Relaxed structures from a DFT study of the reaction C5H7O2* + H* → Hacac at a full inhibitor layer of acetylacetone (enol) (bound by Hacac + OH* → C5H7O2* + H2O; 2.0 per nm²) on amorphous TiO2 with 4.1 OH per nm²

They can include metastable forms and reference structures, such as a clean host or a free molecule. Learned potentials proposed many of the starting structures, and made any amorphous part.

A slab (C15H24O78Ti36), relaxed in r2SCAN+rVV10 with the first 47 atoms held:
153
Lattice="13 0 0 -6.5 11.2583 0 0 0 30" pbc="T T F"
O 7.145 3.862 6
O -3.152 5.491 6.403
O 4.19 3.112 6.476
O 3.922 0.177 6.751
Ti 8.773 4.061 6.781
O -2.293 8.465 6.923
O 9.6 2.466 7.042
Ti 5.65 3.967 7.07
Ti -2.344 6.75 7.475
Ti 3.905 1.723 7.724
O 5.365 5.664 7.66
Ti -2.189 10.043 7.885
O -0.652 6.258 7.987
Ti 9.406 1.253 8.396
O 8.118 4.448 8.43
O 4.618 8.38 8.356
O 4.009 11.092 8.418
O 5.609 2.754 8.466
O 7.615 0.843 8.588
O 2.293 1.978 8.579
O -0.467 9.516 8.633
O -3.709 9.711 8.83
Ti 5.281 6.845 9.042
O 4.681 0.531 9.054
O -3.212 6.684 9.059
O 7.301 7.459 9.077
O 1.489 4.777 9.332
O 6.505 10.214 9.357
Ti 4.756 9.804 9.48
Ti 6.247 1.338 9.596
Ti 8.244 5.801 9.605
Ti 0.101 5.889 9.558
Ti -5.105 9.102 9.731
O 9.809 2.031 9.945
O 3.756 6.204 9.909
Ti 1.299 1.832 10.098
Ti 0.307 9.35 10.187
O 2.165 9.78 10.227
O -0.526 1.768 10.281
O 6.402 5.481 10.282
O 0.693 7.411 10.531
Ti 2.87 4.807 10.566
O -1.097 5.112 10.661
O 4.293 3.589 10.766
O 5.373 8.192 10.752
O -0.17 11.157 10.923
O 1.778 0.325 10.963
O 6.79 2.551 11.125
Ti 10.98 1.43 11.202
O 8.887 5.033 11.157
O 1.806 3.086 11.338
O -1.385 8.998 11.252
O 4.392 10.737 11.26
Ti 5.81 4.239 11.426
O -4.409 8.84 11.458
Ti -2.458 4.972 11.823
Ti 2.69 10.106 11.961
O 10.695 3.079 12.143
O 1.93 5.515 12.098
O 8.84 0.743 12.182
O 4.638 5.571 12.269
Ti 1.506 7.299 12.294
O 3.111 8.123 12.29
Ti -2.819 8.627 12.31
Ti 5.088 7.493 12.363
O 0.938 9.347 12.415
O -2.472 6.798 12.477
Ti 2.146 0.07 12.744
Ti 7.538 1.839 12.721
Ti -0.709 10.421 12.66
O -2.666 10.638 12.767
O 6.814 6.977 12.933
O 11.851 1.198 13.144
Ti 1.848 3.392 13.204
O 5.531 9.035 13.34
O 6.221 3.93 13.359
O 6.421 0.666 13.555
O 2.177 1.65 13.572
O -5.584 10.416 13.738
O -2.173 4.812 13.766
Ti -1.485 3.037 13.875
O 0.512 6.864 13.903
O -1.128 9.057 13.912
Ti 5.351 10.797 13.937
O 0.244 3.654 13.976
H 0.29 5.925 14.012
O -3.779 8.222 14.035
Ti 7.311 8.376 13.963
O 3.48 10.365 13.956
O 8.356 2.728 14.148
Ti 4.685 5.037 14.086
O 3.183 4.062 14.235
Ti -2.943 6.499 14.368
O 4.378 6.824 14.374
O 8.539 5.65 14.935
H 7.514 0.381 14.998
Ti 7.378 4.313 14.979
O 1.454 8.913 15.216
Ti -0.332 8.187 15.307
O 10.745 2.569 15.423
O 8.252 0.415 15.645
O 5.83 5.105 15.598
O -1.723 6.954 15.561
O 6.699 7.976 15.589
Ti 2.799 9.877 15.664
O 5.398 11.07 15.743
Ti 9.039 2.134 15.953
Ti 5.061 7.216 16.091
O 4.137 8.725 16.287
H 5.608 10.292 16.284
O 7.91 3.396 16.514
O -0.863 9.644 16.511
H 2.465 3.406 16.669
O 3.463 6.014 16.697
H 1.368 4.708 17.106
O 0.331 7.302 17.07
C 2.242 4.149 17.442
C 3.42 5.069 17.537
H -0.756 2.389 17.607
O 9.72 1.559 17.652
O 2.555 10.224 17.658
H 4.389 0.248 17.754
C -0.794 9.835 17.776
H 6.099 0.642 17.87
O 5.721 6.728 17.899
C -1.172 11.209 18.225
C 0.15 7.627 18.275
C 10.711 1.185 18.371
H 2.042 3.629 18.379
C 4.425 4.85 18.497
C -1.212 2.197 18.583
C 5.527 5.688 18.624
C 3.379 10.14 18.618
H 3.428 8.028 18.724
C -0.384 8.864 18.68
H -1.649 3.138 18.921
C 4.273 11.176 18.941
H 7.473 5.049 19.094
H -0.02 5.701 19.146
H 4.335 4.005 19.165
H 1.607 6.361 19.184
H 5.252 0.027 19.307
H -0.453 1.855 19.282
C 0.553 6.616 19.31
C 3.373 8.874 19.412
C 6.593 5.407 19.635
H -0.428 9.088 19.736
H 5.055 10.978 19.661
H 2.415 8.808 19.935
H 6.877 6.328 20.144
H 4.184 8.825 20.136
H 0.382 6.972 20.325
H 6.291 4.651 20.357

A slab (C10H16O76Ti36), relaxed in r2SCAN+rVV10 with the first 47 atoms held:
138
Lattice="13 0 0 -6.5 11.2583 0 0 0 30" pbc="T T F"
O 7.145 3.862 6
O -3.152 5.491 6.403
O 4.19 3.112 6.476
O 3.922 0.177 6.751
Ti 8.773 4.061 6.781
O -2.293 8.465 6.923
O 9.6 2.466 7.042
Ti 5.65 3.967 7.07
Ti -2.344 6.75 7.475
Ti 3.905 1.723 7.724
O 5.365 5.664 7.66
Ti -2.189 10.043 7.885
O -0.652 6.258 7.987
Ti 9.406 1.253 8.396
O 8.118 4.448 8.43
O 4.618 8.38 8.356
O 4.009 11.092 8.418
O 5.609 2.754 8.466
O 7.615 0.843 8.588
O 2.293 1.978 8.579
O -0.467 9.516 8.633
O -3.709 9.711 8.83
Ti 5.281 6.845 9.042
O 4.681 0.531 9.054
O -3.212 6.684 9.059
O 7.301 7.459 9.077
O 1.489 4.777 9.332
O 6.505 10.214 9.357
Ti 4.756 9.804 9.48
Ti 6.247 1.338 9.596
Ti 8.244 5.801 9.605
Ti 0.101 5.889 9.558
Ti -5.105 9.102 9.731
O 9.809 2.031 9.945
O 3.756 6.204 9.909
Ti 1.299 1.832 10.098
Ti 0.307 9.35 10.187
O 2.165 9.78 10.227
O -0.526 1.768 10.281
O 6.402 5.481 10.282
O 0.693 7.411 10.531
Ti 2.87 4.807 10.566
O -1.097 5.112 10.661
O 4.293 3.589 10.766
O 5.373 8.192 10.752
O -0.17 11.157 10.923
O 1.778 0.325 10.963
O 6.8 2.551 11.13
Ti 10.984 1.456 11.216
O 8.906 5.072 11.169
O -1.385 8.988 11.248
O 1.808 3.085 11.338
O 4.375 10.755 11.275
Ti 5.816 4.231 11.43
O -4.394 8.826 11.455
Ti -2.447 4.998 11.852
Ti 2.67 10.181 11.989
O 1.961 5.514 12.092
O 8.801 0.77 12.208
O 10.707 3.111 12.151
Ti 1.591 7.312 12.196
O 3.15 8.134 12.234
O 4.666 5.573 12.274
Ti -2.811 8.636 12.319
Ti 5.12 7.488 12.368
O -2.445 6.812 12.548
O 0.934 9.34 12.478
Ti -0.719 10.52 12.618
O -2.665 10.654 12.746
Ti 2.13 0.076 12.751
Ti 7.522 1.916 12.792
O 6.833 6.982 12.973
O 11.811 1.197 13.153
Ti 1.865 3.39 13.209
O 5.536 9.04 13.327
O 6.23 3.907 13.364
O 6.303 0.767 13.485
O 2.16 1.651 13.589
O -5.579 10.414 13.732
O -2.157 4.842 13.81
O 0.561 6.8 13.813
Ti -1.472 3.044 13.894
H 0.379 5.845 13.916
O -1.195 9.098 13.896
Ti 5.248 10.774 13.932
O 0.26 3.708 13.959
Ti 7.311 8.4 13.998
O 3.403 10.271 13.959
O 8.423 2.836 14.131
Ti 4.701 5.042 14.096
O -3.766 8.209 14.081
O 3.19 4.073 14.243
O 4.342 6.837 14.359
Ti -2.916 6.514 14.453
Ti 7.401 4.326 15.025
Ti -0.264 8.084 14.964
O 8.618 5.676 15.063
O 10.805 2.579 15.439
O 8.521 0.483 15.62
O 5.834 5.147 15.583
O -1.576 7.029 15.639
O 6.646 8.039 15.6
O 1.145 8.984 15.683
O 5.374 11.076 15.714
Ti 2.649 9.996 15.768
Ti 9.074 2.127 15.977
Ti 4.973 7.297 16.079
O 4.048 8.801 16.258
H 5.542 10.301 16.274
O 7.811 3.362 16.499
H 2.075 3.817 16.639
O 3.41 6.106 16.727
H -0.67 2.437 17.575
C 2.144 4.331 17.601
C 3.381 5.174 17.592
O 9.766 1.717 17.743
H 1.266 4.976 17.68
O 2.599 10.326 17.737
O 5.699 6.808 17.861
C 10.777 1.312 18.408
H 2.142 3.6 18.407
C 4.43 4.922 18.485
C -1.099 2.281 18.57
C 5.545 5.752 18.571
C 3.44 10.26 18.69
H 3.617 8.156 18.818
H -1.481 3.246 18.907
H 7.486 5.039 18.921
C 10.837 0.038 18.982
H -0.328 1.917 19.245
H 4.36 4.076 19.152
C 6.66 5.443 19.516
C 3.444 8.999 19.492
H 5.129 11.099 19.69
H 2.45 8.863 19.924
H 7.014 6.358 19.99
H 6.378 4.706 20.264
H 4.19 9.003 20.284

A molecule (C5H8O2), relaxed in r2SCAN+rVV10:
15
C5H8O2
H 1.779 -0.097 -0.71
C -0.563 1.936 -1.533
C 0.183 0.844 -0.856
O 1.419 0.685 -1.273
C -0.343 0.045 0.129
C 0.462 -0.981 0.714
C -0.132 -1.861 1.776
O 1.645 -1.169 0.35
H -0.599 1.744 -2.607
H -0.033 2.881 -1.396
H -1.576 2.028 -1.148
H -1.362 0.194 0.457
H -0.888 -2.512 1.329
H 0.643 -2.473 2.229
H -0.636 -1.264 2.539
